Relaxed structures: amorphous SiO2/HfO2 with an oxide layer of 75% Yb and 25% Nb

Each slab has the added oxide between SiO2 below and HfO2 above. Learned potentials melted, quenched and relaxed it. DFT then relaxed only its middle, for up to 12 steps.

A slab (Hf24Nb2O110Si24Yb6), relaxed in r2SCAN:
166
Lattice="10.5 0 0 0 10.5 0 0 0 29" pbc="T T F"
O 2.17 0.05 5.137
O 9.89 1.242 5.096
O 4.675 0.869 5.162
O 7.197 1.579 5.339
O 4.207 8.718 5.498
O 5.341 3.475 5.617
Si 0.76 0.581 5.789
Si 3.661 10.243 5.766
Si 5.706 1.906 5.882
O 4.379 6.017 5.876
O 2.787 3.875 5.978
Si 8.631 1.666 6.089
Si 4.265 4.461 6.331
Si 4.683 7.5 6.489
O 0.191 9.733 6.496
O 0.354 4.46 6.647
O 1.183 1.843 6.714
O 8.65 3.185 6.678
O 6.298 7.531 6.75
Si 1.56 3.396 6.926
O 8.454 5.859 7.053
O 8.646 0.603 7.331
Si 9.352 4.511 7.282
O 3.704 10.429 7.392
O 5.608 1.663 7.499
Si 7.62 7.162 7.637
O 8.622 8.437 7.634
Si 9.533 9.768 7.638
O 3.813 7.754 7.844
O 4.452 4.374 7.955
Si 4.726 0.668 8.422
O 2.054 3.38 8.471
O 9.582 4.357 8.878
Si 3.241 4.36 9.061
O 6.999 6.784 9.061
O 10.303 9.629 9.072
O 5.771 10.084 9.053
O 2.596 5.84 9.169
Si 3.247 7.317 9.289
O 4.049 1.404 9.694
O 1.99 8.24 9.751
Si 0.469 8.656 10.195
Si 9.348 3.79 10.34
O 4.576 7.293 10.252
O 7.972 0.421 10.356
Si 6.205 7.181 10.41
O 10.055 2.295 10.532
O 3.85 4.06 10.523
Si 6.564 10.11 10.474
O 9.99 7.415 10.627
O 7.86 3.137 10.767
O 6.804 8.598 10.921
Si 8.615 1.696 11.084
Si 4.152 1.008 11.282
O 9.777 4.897 11.39
O 6.691 6.081 11.455
O 5.627 0.388 11.556
O 0.57 9.516 11.567
O 2.969 10.457 11.552
Si 9.946 6.423 11.946
Si 3.9 3.829 12.126
O 3.949 2.215 12.336
Si 1.708 10.163 12.489
O 0.952 6.507 12.556
O 8.731 1.4 12.672
O 2.377 4.141 12.707
O 5.187 4.419 12.897
O 0.986 1.08 13.009
O 8.856 6.61 13.147
Nb 6.875 5.475 13.275
Si 1.84 5.538 13.518
Si 9.957 0.996 13.664
O 2.158 9.326 13.771
O 3.142 6.223 14.026
O 8.183 4.456 14.253
O 9.663 10.061 14.261
O 6.105 6.549 14.485
Yb 1.693 2.722 14.588
O 0.82 4.799 14.6
O 10.046 2.144 14.791
O 4.566 0.188 14.929
O 3.424 3.621 15.315
Yb 7.998 2.639 15.411
Yb 9.543 5.982 15.414
Nb 3.176 9.644 15.411
Yb 4.363 5.682 15.621
O 2.031 0.844 15.808
O 0.419 7.641 15.763
O 8.238 7.725 15.905
O 6.837 1.042 15.972
Yb 4.812 2.171 15.978
O 6.205 3.882 15.998
O 3.527 7.85 15.951
Hf 9.662 9.1 15.961
O 8.403 5.648 17.372
O 8.326 2.612 17.509
O 3.17 5.657 17.507
O 0.462 9.634 17.541
O 3.107 9.73 17.505
O 0.555 5.683 17.636
O 5.812 6.086 17.605
Yb 1.872 7.53 17.555
O 8.434 9.614 17.55
O 0.607 2.528 17.709
O 3.146 2.456 17.672
Hf 7.158 7.708 17.674
O 5.909 9.376 17.734
O 5.762 2.349 17.945
Hf 7.056 0.656 17.966
Hf 1.841 0.786 17.959
Hf 6.993 4.25 17.954
Hf 1.895 4.15 18.133
Hf 9.698 5.905 19.142
O 8.54 7.645 19.101
Hf 9.65 2.499 19.178
Hf 4.457 6.018 19.209
O 3.324 7.694 19.19
Hf 4.456 9.397 19.183
Hf 9.751 9.462 19.214
Hf 4.362 2.396 19.341
O 8.561 0.775 19.366
O 8.522 4.208 19.445
O 3.264 0.674 19.476
O 0.564 0.672 19.626
O 3.275 4.199 19.576
O 5.802 4.291 19.617
O 0.504 7.711 19.554
O 5.801 0.608 19.677
O 0.566 4.185 19.69
O 5.817 7.665 19.662
O 4.66 2.438 21.309
O 9.911 2.432 21.305
O 4.652 5.947 21.313
O 9.904 5.942 21.305
O 4.651 9.445 21.31
O 9.901 9.442 21.303
O 1.938 2.439 21.497
O 7.187 2.44 21.497
O 1.931 5.941 21.504
O 7.179 5.942 21.506
O 1.929 9.443 21.504
O 7.178 9.441 21.505
Hf 0.816 0.691 21.789
Hf 6.066 0.692 21.792
Hf 0.822 4.187 21.788
Hf 6.07 4.189 21.793
Hf 0.815 7.692 21.79
Hf 6.064 7.693 21.798
Hf 3.403 2.439 22.891
Hf 8.655 2.437 22.888
Hf 3.401 5.942 22.895
Hf 8.654 5.939 22.89
Hf 3.399 9.443 22.894
Hf 8.652 9.44 22.89
O 2.252 0.695 23.319
O 4.694 0.692 23.266
O 7.504 0.693 23.318
O 9.944 0.686 23.263
O 2.258 4.189 23.317
O 4.698 4.19 23.262
O 7.51 4.188 23.318
O 9.949 4.186 23.256
O 2.252 7.692 23.317
O 4.693 7.697 23.27
O 7.505 7.691 23.32
O 9.945 7.692 23.26

A slab (Hf24Nb2O110Si24Yb6), relaxed in r2SCAN:
166
Lattice="10.5 0 0 0 10.5 0 0 0 29" pbc="T T F"
O 2.688 8.373 5.205
O 5.634 8.903 5.244
O 8.114 7.74 5.302
O 8.917 5.226 5.537
O 0.233 7.231 5.526
O 9.83 2.774 5.749
O 2.514 5.866 5.874
Si 4.132 8.754 5.906
O 1.936 1.716 6.025
O 7.098 3.295 5.953
Si 9.237 6.753 5.964
Si 7.04 8.724 6.048
Si 1.753 7.309 6.052
O 4.581 2.198 6.214
Si 8.638 3.799 6.25
O 4.945 4.82 6.195
O 7.721 10.191 6.268
O 3.812 10.216 6.514
O 10.269 0.332 6.621
Si 0.407 1.832 6.576
Si 5.612 3.394 6.618
Si 3.354 1.25 6.726
Si 3.883 5.871 6.769
O 4.424 7.41 6.794
Si 8.854 0.055 7.38
O 9.16 6.843 7.587
O 6.888 8.104 7.57
O 1.863 7.658 7.671
O 8.757 3.938 7.877
O 0.353 2.418 8.114
O 8.46 1.379 8.23
O 5.71 3.415 8.222
O 3.043 1.366 8.294
O 3.432 5.638 8.325
Si 8.254 7.881 8.442
O 9.001 9.326 8.425
Si 9.342 2.672 8.708
Si 2.546 6.866 8.949
O 3.592 7.982 9.598
Si 5.508 3.323 9.81
Si 2.978 1.484 9.898
O 7.879 7.381 9.904
O 4.143 2.56 10.248
O 1.603 6.482 10.218
O 9.545 2.829 10.271
O 5.564 4.822 10.445
O 3.242 0 10.514
O 1.578 1.941 10.508
O 6.708 2.519 10.587
Si 3.697 9.008 10.848
Si 0.323 2.59 11.3
Si 7.975 7.391 11.51
O 5.174 9.085 11.483
Si 2.178 6.654 11.737
O 0.644 4.01 11.932
O 3.455 5.672 11.916
O 2.715 8.245 11.97
O 9.276 6.721 12.065
O 7.675 8.906 12.097
Si 6.714 2.312 12.206
O 6.731 6.53 12.218
Nb 5.257 5.255 12.315
O 10.268 1.495 12.391
O 6.337 0.769 12.499
Si 6.277 9.652 12.542
O 5.634 3.441 12.79
O 8.079 2.713 12.963
O 1.281 6.568 13.053
Yb 10.102 5.192 13.258
Si 9.351 1.917 13.685
O 2.218 2.257 13.912
O 5.985 9.143 14.045
O 5.115 6.095 14.117
Yb 1.906 8.312 14.253
O 0.916 10.199 14.341
O 3.394 10.241 14.388
Si 2.156 0.769 14.528
O 10.137 3.103 14.488
Yb 7.037 7.289 14.646
O 8.864 0.77 14.679
O 8.781 6.096 14.813
O 0.553 5.237 15.409
Hf 1.432 3.366 15.479
O 0.221 7.807 15.578
O 3.225 7.839 15.845
Si 9.981 6.358 15.911
Yb 4.763 9.513 15.873
Yb 9.825 9.827 15.864
O 3.026 4.637 15.977
Hf 4.415 6.073 16.02
O 8.203 8.467 16.015
O 1.905 1.314 16.075
O 6.295 5.107 16.405
O 5.802 7.718 16.39
O 9.283 6.072 17.395
O 0.938 3.106 17.53
O 6.191 10.213 17.557
O 0.929 9.847 17.678
O 3.519 10.029 17.717
O 6.214 2.866 17.797
O 8.664 3.021 17.805
Hf 7.375 8.425 17.844
O 8.788 10.259 17.787
Nb 7.322 4.617 17.917
O 1.223 6.58 17.899
O 3.469 2.813 17.958
O 3.905 6.434 17.963
Hf 2.18 1.254 18.079
Yb 2.352 4.761 18.193
Hf 2.226 8.256 18.163
Hf 7.435 1.315 18.259
O 6.977 6.518 18.455
Hf 10.093 3.106 19.279
Hf 10.181 6.459 19.297
Hf 4.813 10.05 19.345
Hf 10.122 9.965 19.342
O 0.681 1.297 19.415
Hf 4.826 2.94 19.372
O 5.965 8.43 19.45
O 6.058 4.611 19.471
Hf 5.175 6.508 19.48
O 8.767 8.266 19.521
O 0.736 4.729 19.621
O 0.78 8.281 19.638
O 6.003 1.198 19.672
O 8.738 4.784 19.716
O 3.428 1.142 19.816
O 8.7 1.293 19.826
O 3.461 8.317 19.776
O 3.63 4.708 19.88
O 4.634 3.006 21.444
O 9.886 2.998 21.446
O 4.64 6.498 21.444
O 9.889 6.501 21.443
O 4.639 9.996 21.447
O 9.888 9.998 21.445
O 2.109 2.999 21.641
O 7.359 3 21.64
O 2.115 6.502 21.635
O 7.364 6.501 21.643
O 2.113 10 21.641
O 7.363 9.999 21.637
Hf 8.477 1.25 21.93
Hf 3.225 1.25 21.93
Hf 8.476 4.75 21.929
Hf 3.228 4.751 21.928
Hf 8.481 8.25 21.931
Hf 3.232 8.251 21.93
Hf 0.639 2.998 23.03
Hf 5.889 3 23.027
Hf 0.646 6.5 23.025
Hf 5.893 6.5 23.029
Hf 0.643 9.997 23.029
Hf 5.896 9.998 23.028
O 4.599 1.255 23.399
O 9.848 1.25 23.403
O 4.596 4.753 23.404
O 9.849 4.753 23.4
O 4.605 8.249 23.404
O 9.855 8.251 23.403
O 1.789 1.249 23.457
O 7.039 1.248 23.453
O 7.038 4.748 23.454
O 1.79 4.75 23.451
O 1.796 8.248 23.453
O 7.046 8.251 23.455

A slab (Hf24Nb2O110Si24Yb6), relaxed in r2SCAN:
166
Lattice="10.5 0 0 0 10.5 0 0 0 29" pbc="T T F"
O 8.064 9.692 5.043
O 6.904 7.275 5.284
O 8.141 2.042 5.484
O 1.143 9.414 5.548
O 1.685 6.778 5.554
O 9.667 7.594 5.559
O 4.306 6.373 5.681
Si 8.178 8.204 5.748
O 1.596 1.596 5.862
O 2.412 4.269 5.922
Si 8.206 0.493 6.038
Si 0.683 7.931 6.082
O 10.346 3.455 6.237
Si 2.838 5.842 6.208
Si 5.647 7.048 6.337
Si 0.858 0.258 6.43
Si 1.409 3.101 6.495
O 9.749 0.4 6.552
Si 8.802 3.103 6.561
O 8.108 4.556 6.736
O 6.993 0.261 7.133
O 5.395 8.51 7.066
O 7.948 8.412 7.369
O 6.148 6.028 7.485
O 0.767 7.976 7.712
O 2.857 6.079 7.802
Si 6.639 9.309 7.801
O 8.52 2.298 7.958
O 1.36 10.481 7.953
O 1.627 2.932 8.082
Si 7.375 5.182 8.053
Si 0.899 9.18 8.803
O 6.852 3.969 8.987
O 8.191 6.111 9.113
Si 7.668 2.597 9.329
Si 3.28 5.755 9.364
O 6.315 9.357 9.356
Si 2.031 3.12 9.635
O 3.283 4.158 9.58
O 10.035 9.399 9.623
O 6.665 1.389 9.693
O 2.12 8.907 9.809
O 4.595 6.377 10.14
O 2.071 6.343 10.257
O 2.461 1.788 10.443
O 0.758 3.75 10.448
Si 6.754 10.467 10.45
O 8.574 2.736 10.669
Si 8.11 6.153 10.738
Si 1.804 7.782 10.902
O 8.2 10.021 11.044
Si 9.465 8.868 11.064
O 9.41 5.418 11.276
O 0.216 7.693 11.278
O 8.254 7.692 11.291
O 6.725 5.62 11.389
Si 0.071 4.421 11.739
Si 5.195 6.144 11.676
O 5.891 10.389 11.787
Si 2.391 1.714 12.095
Si 8.404 2.644 12.317
O 2.439 8.176 12.299
O 0.89 1.113 12.414
O 4.172 5.175 12.507
O 2.604 3.254 12.569
O 5.432 7.508 12.608
O 1.162 5.261 12.661
O 9.888 9.382 12.664
O 3.485 0.801 12.798
O 6.905 2.9 12.767
O 9.751 3.483 12.801
O 8.759 1.168 12.924
Yb 7.145 8.93 12.982
Si 10.164 0.433 13.186
Yb 5.438 1.424 13.257
Si 2.714 4.803 13.325
Yb 0.733 7.322 13.568
Yb 3.766 8.12 13.914
O 2.676 6.337 14.177
O 6.22 10.223 14.362
O 8.199 8.18 14.738
O 10.373 0.319 14.766
O 2.45 4.013 14.856
O 9.976 6.197 14.853
O 1.644 8.708 15.061
O 4.775 1.679 15.382
O 4.457 8.798 15.818
Yb 0.219 4.36 15.86
O 2.33 0.955 16.024
O 9.221 2.993 16.03
Hf 5.462 0.018 16.193
Hf 3.221 2.796 16.195
Nb 8.937 7.263 16.188
Nb 1.027 10.159 16.159
O 10.065 8.523 17.125
O 7.416 6.784 17.206
O 7.114 0.399 17.272
O 10.076 5.791 17.3
O 10.16 0.54 17.386
O 1.628 3.371 17.371
O 4.599 3.511 17.36
Hf 8.639 1.904 17.497
Yb 3.574 8.203 17.635
O 1.883 9.697 18
O 4.776 10.039 18.187
O 7.159 3.059 18.45
O 2.046 6.656 18.432
O 4.862 6.689 18.571
O 9.781 3.013 18.882
O 8.168 8.65 18.983
Hf 9.834 9.784 18.969
Hf 0.098 6.466 19.05
O 3.297 1.844 19.177
Hf 4.978 3.171 19.205
Hf 6.875 6.827 19.178
Hf 1.551 3.046 19.338
Hf 6.707 10.21 19.303
O 8.515 0.7 19.441
O 8.627 5.708 19.522
Hf 2.776 10.4 19.645
O 3.357 4.37 19.723
Hf 8.252 3.795 19.856
Hf 3.364 6.378 19.878
O 3.314 8.481 19.878
O 0.949 1.103 19.958
O 6.132 4.825 20.028
O 0.717 4.857 20.045
O 0.302 8.305 19.991
O 5.79 1.391 20.052
O 6.016 8.424 20.092
O 1.992 3.111 21.628
O 7.247 3.107 21.637
O 1.996 6.606 21.628
O 7.247 6.601 21.633
O 1.992 10.104 21.628
O 7.241 10.11 21.635
O 4.717 3.107 21.822
O 9.968 3.111 21.833
O 4.72 6.607 21.83
O 9.968 6.61 21.825
O 4.716 10.11 21.83
O 9.962 10.107 21.82
Hf 0.577 1.357 22.108
Hf 5.832 1.359 22.12
Hf 0.583 4.861 22.114
Hf 5.834 4.856 22.116
Hf 0.581 8.361 22.11
Hf 5.83 8.358 22.116
Hf 3.244 3.106 23.212
Hf 8.495 3.108 23.223
Hf 3.244 6.606 23.216
Hf 8.497 6.607 23.218
Hf 3.241 10.107 23.215
Hf 8.495 10.106 23.217
O 1.945 1.357 23.581
O 4.386 1.361 23.641
O 7.198 1.361 23.596
O 9.64 1.353 23.636
O 1.946 4.862 23.591
O 4.388 4.853 23.636
O 7.198 4.857 23.595
O 9.642 4.862 23.641
O 1.949 8.359 23.585
O 4.39 8.356 23.641
O 7.201 8.357 23.587
O 9.643 8.36 23.638

A slab (Hf24Nb2O110Si24Yb6), relaxed in r2SCAN:
166
Lattice="10.5 0 0 0 10.5 0 0 0 29" pbc="T T F"
O 3.106 8.949 5.03
O 0.48 10.253 5.06
O 5.95 8.423 5.182
O 4.925 0.256 5.511
O 8.492 9.428 5.618
Si 4.584 9.181 5.708
O 8.967 1.576 5.76
Si 1.683 9.349 5.754
Si 9.61 0.079 5.938
O 7.892 6.78 5.857
Si 7.364 8.308 6.026
O 0.907 7.991 6.147
O 6.48 2.259 6.274
O 8.209 4.13 6.45
O 10.202 5.732 6.569
Si 5.309 1.259 6.715
Si 8.014 2.541 6.682
Si 8.597 5.654 6.801
O 3.987 2.076 7.084
O 2.145 10.183 7.066
Si 0.682 6.831 7.225
O 4.511 8.769 7.302
O 10.131 0.107 7.495
O 2.105 6.207 7.597
O 7.072 8.589 7.609
O 5.833 0.377 7.978
O 1.533 2.036 8.044
Si 1.116 0.447 8.059
Si 5.747 9.278 8.248
O 8.243 2.182 8.254
Si 3.064 2.583 8.282
O 3.358 4.165 8.349
O 8.265 6.064 8.35
O 0.012 7.313 8.63
Si 2.675 5.5 8.917
Si 9.194 6.853 9.479
O 1.325 0.021 9.596
O 3.874 6.404 9.551
Si 8.031 1.835 9.79
O 3.311 1.859 9.756
O 5.614 9.023 9.843
O 7.971 0.233 9.943
O 1.507 5.07 9.925
O 8.878 8.344 10.035
O 6.715 2.502 10.445
Si 2.235 0.962 10.592
O 9.321 2.351 10.705
O 9.164 5.869 10.775
Si 8.598 9.627 10.933
Si 4.113 6.588 11.128
Yb 0.168 4.476 11.302
O 1.163 1.899 11.418
Si 5.94 8.686 11.4
O 5.718 7.025 11.498
O 3.186 7.805 11.615
O 2.942 10.487 11.609
O 3.892 5.18 11.822
O 9.737 10.431 11.8
Si 10.129 1.522 11.926
O 7.434 9.002 11.905
Si 6.549 2.661 12.066
O 5 2.915 12.45
Si 3.352 9.197 12.471
O 4.993 9.34 12.516
O 7.463 3.873 12.594
O 7.045 1.235 12.726
O 0.837 5.817 12.694
Yb 7.394 5.897 12.999
Si 4.27 4.226 13.075
O 9.934 2.318 13.288
O 9.485 7.641 13.782
O 2.559 9.092 13.82
O 2.971 3.893 13.908
O 5.438 5.068 13.925
Si 10.438 6.287 13.915
O 9.207 5.195 14.056
Si 6.829 0.754 14.274
O 7.633 9.837 14.581
O 5.326 0.852 14.783
Yb 9.088 3.301 15.012
O 7.076 6.923 14.975
O 0.904 6.477 15.202
O 7.582 1.815 15.274
Nb 8.522 8.389 15.339
Yb 2.226 4.766 15.616
Yb 2.266 8.154 15.596
O 3.694 6.559 15.693
Hf 5.506 5.749 15.869
O 0.29 3.855 16.205
O 10.274 8.971 16.21
Yb 5.643 2.297 16.267
O 6.954 4.191 16.318
O 4.163 4.052 16.424
O 3.708 9.504 16.555
O 7.918 8.267 17.128
O 5.867 0.69 17.893
O 1.913 8.177 17.919
O 8.927 2.904 17.977
O 1.968 5.444 17.993
O 5.575 5.81 17.99
O 1.84 0.207 18.122
O 2.043 2.972 18.101
O 9.007 5.463 18.121
O 8.935 0.069 18.177
Hf 0.185 4.06 18.198
Hf 0.197 9.521 18.16
O 5.512 3.189 18.339
Nb 3.498 9.363 18.342
Hf 7.344 4.195 18.365
O 5.343 8.578 18.385
Hf 7.087 9.586 18.397
Hf 3.684 4.124 18.478
O 10.471 7.929 19.395
Hf 1.844 6.744 19.518
Hf 8.987 1.546 19.608
Hf 1.948 1.582 19.616
Hf 5.45 6.944 19.633
Hf 5.543 1.658 19.68
Hf 8.904 6.697 19.675
O 7.338 7.971 19.719
O 0.197 2.674 19.758
O 3.537 7.87 19.787
O 3.788 0.163 19.921
O 3.708 2.66 19.927
O 7.322 2.713 19.893
O 3.73 5.435 20.038
O 0.206 0.149 20.063
O 7.164 0.182 20.12
O 0.24 5.425 20.055
O 7.174 5.436 20.064
O 1.959 1.297 21.715
O 5.46 1.297 21.718
O 8.961 1.298 21.718
O 1.962 6.549 21.724
O 5.461 6.545 21.721
O 8.964 6.549 21.721
O 1.964 4.022 21.913
O 5.463 4.018 21.915
O 8.964 4.022 21.918
O 1.964 9.27 21.916
O 5.464 9.268 21.913
O 8.962 9.27 21.915
Hf 0.213 5.137 22.206
Hf 3.714 5.135 22.204
Hf 7.213 5.134 22.203
Hf 0.212 10.385 22.199
Hf 3.715 10.383 22.198
Hf 7.214 10.385 22.202
Hf 1.963 2.547 23.301
Hf 5.462 2.546 23.304
Hf 8.963 2.546 23.304
Hf 1.962 7.799 23.309
Hf 5.463 7.797 23.305
Hf 8.962 7.798 23.306
O 0.212 1.252 23.671
O 3.712 1.251 23.669
O 7.214 1.251 23.676
O 0.216 3.692 23.728
O 3.713 3.693 23.729
O 7.212 3.692 23.73
O 0.212 6.503 23.68
O 3.714 6.502 23.677
O 7.213 6.502 23.674
O 0.212 8.945 23.728
O 3.714 8.944 23.729
O 7.211 8.943 23.729

A slab (Hf24Nb2O110Si24Yb6), relaxed in r2SCAN:
166
Lattice="10.5 0 0 0 10.5 0 0 0 29" pbc="T T F"
O 5.563 3.87 5.067
O 8.309 4.967 5.081
O 2.836 3.386 5.301
O 0.028 6.51 5.34
O 0.514 9.245 5.456
O 0.252 3.848 5.564
O 1.137 1.319 5.758
Si 7.028 4.199 5.769
Si 9.777 5.136 5.803
Si 4.324 3.213 5.943
O 6.629 0.207 5.961
O 9.182 0.542 5.98
O 7.637 2.713 5.977
Si 1.472 2.885 6.037
O 4.456 1.588 6.072
O 4.326 9.26 6.12
Si 0.607 7.782 6.17
Si 0.201 0.11 6.291
Si 5.103 0.162 6.513
Si 7.81 1.194 6.476
O 2.194 7.564 6.489
O 6.644 5.121 7.064
Si 3.623 8.075 7.059
O 4.559 6.758 7.273
O 4.365 4.037 7.365
O 9.522 5.233 7.39
O 10.154 7.907 7.494
O 1.792 2.909 7.629
Si 5.218 5.362 7.832
O 0.399 10.289 7.913
O 5.194 0.178 8.121
O 7.838 1.337 8.078
O 3.38 8.829 8.485
Si 10.381 8.952 8.726
Si 9.721 4.903 8.944
Si 1.909 3.372 9.183
O 8.857 9.323 9.219
O 8.839 3.57 9.346
Si 4.408 9.788 9.255
O 0.722 4.474 9.396
O 5.313 5.549 9.404
Si 8.117 2.085 9.514
O 3.241 4.099 9.716
O 0.643 8.194 9.913
O 9.51 6.111 10.038
O 1.621 2.151 10.199
O 5.448 8.919 10.158
O 3.43 0.004 10.319
O 9.1 1.092 10.405
O 6.76 2.346 10.388
Si 4.311 4.982 10.566
Si 8.693 10.015 10.681
Si 10.237 7.363 11.081
O 3.567 6.138 11.386
O 7.264 10.202 11.406
O 5.37 4.278 11.529
O 9.46 8.847 11.568
Si 5.936 9.305 11.666
Si 1.959 2.068 11.796
Si 6.503 3.18 11.8
O 1.027 6.535 11.809
Si 3.2 9.984 11.866
Yb 9.852 4.604 11.981
O 7.979 3.781 12.177
O 2.72 8.478 12.179
O 3.236 2.852 12.28
O 9.241 6.636 12.347
O 2.058 0.524 12.363
Si 2.547 6.869 12.421
O 4.74 10.093 12.441
O 0.604 2.765 12.492
O 6.412 8.053 12.563
O 6.083 2.514 13.219
Nb 8.136 7.815 13.444
O 2.733 6.359 13.935
O 9.861 4.208 14.089
O 8.963 9.284 14.087
Si 0.443 2.942 14.194
Yb 4.016 2.709 14.259
Yb 7.995 2.856 14.358
O 10.015 1.743 14.73
O 1.869 3.232 14.805
O 7.882 6.655 14.805
O 4.407 0.958 15.266
O 7.517 1.111 15.317
Yb 9.261 10.432 15.818
O 4.048 4.118 15.857
Hf 2.567 5.537 15.852
O 0.681 5.668 15.923
O 7.824 3.863 16.134
Yb 9.192 5.574 16.101
Hf 5.967 0.367 16.202
O 0.404 8.902 16.245
O 7.356 9.271 16.328
O 2.959 6.869 17.365
O 6.011 1.828 17.612
O 9.126 7.199 17.726
O 9.421 1.958 17.822
O 2.178 4.438 17.833
O 2.114 1.851 17.865
Yb 4.066 3.207 17.899
O 5.459 9.816 17.925
O 9.42 4.517 18.017
O 5.799 7.285 17.981
Nb 0.432 8.594 18.038
O 9.299 9.791 17.998
Hf 7.59 3.271 18.094
O 5.916 4.421 18.08
O 2.28 9.435 18.113
Hf 7.474 8.428 18.163
Hf 4.043 8.318 18.348
Hf 0.593 3.098 18.359
O 0.688 6.957 19.197
Hf 2.319 0.568 19.42
Hf 2.388 5.724 19.392
Hf 5.77 0.651 19.476
Hf 9.277 0.694 19.49
O 4.077 1.677 19.513
Hf 5.835 5.819 19.468
Hf 9.311 5.892 19.478
O 7.532 1.768 19.61
O 7.591 6.958 19.7
O 0.538 1.756 19.836
O 4.005 4.465 19.841
O 3.997 6.978 19.788
O 0.478 9.732 19.835
O 7.473 9.711 19.806
O 0.619 4.483 19.934
O 7.67 4.465 19.887
O 4.044 9.691 19.951
O 2.295 0.371 21.542
O 5.8 0.369 21.541
O 9.299 0.373 21.542
O 2.304 5.622 21.555
O 5.803 5.621 21.555
O 9.306 5.626 21.562
O 2.299 3.095 21.747
O 5.802 3.094 21.744
O 2.304 8.342 21.739
O 5.802 8.34 21.74
O 9.303 8.344 21.748
O 9.302 3.098 21.75
Hf 0.552 4.212 22.043
Hf 4.052 4.21 22.036
Hf 7.552 4.212 22.041
Hf 0.554 9.46 22.024
Hf 4.053 9.458 22.022
Hf 7.551 9.457 22.026
Hf 2.299 1.62 23.13
Hf 5.8 1.62 23.129
Hf 9.299 1.62 23.131
Hf 2.305 6.875 23.137
Hf 5.803 6.873 23.138
Hf 9.305 6.877 23.144
O 0.547 0.325 23.499
O 4.05 0.327 23.494
O 7.549 0.325 23.498
O 0.56 5.579 23.519
O 4.055 5.578 23.51
O 7.553 5.578 23.516
O 0.55 2.766 23.565
O 4.05 2.767 23.559
O 7.549 2.767 23.563
O 0.557 8.023 23.558
O 4.053 8.023 23.558
O 7.551 8.021 23.559
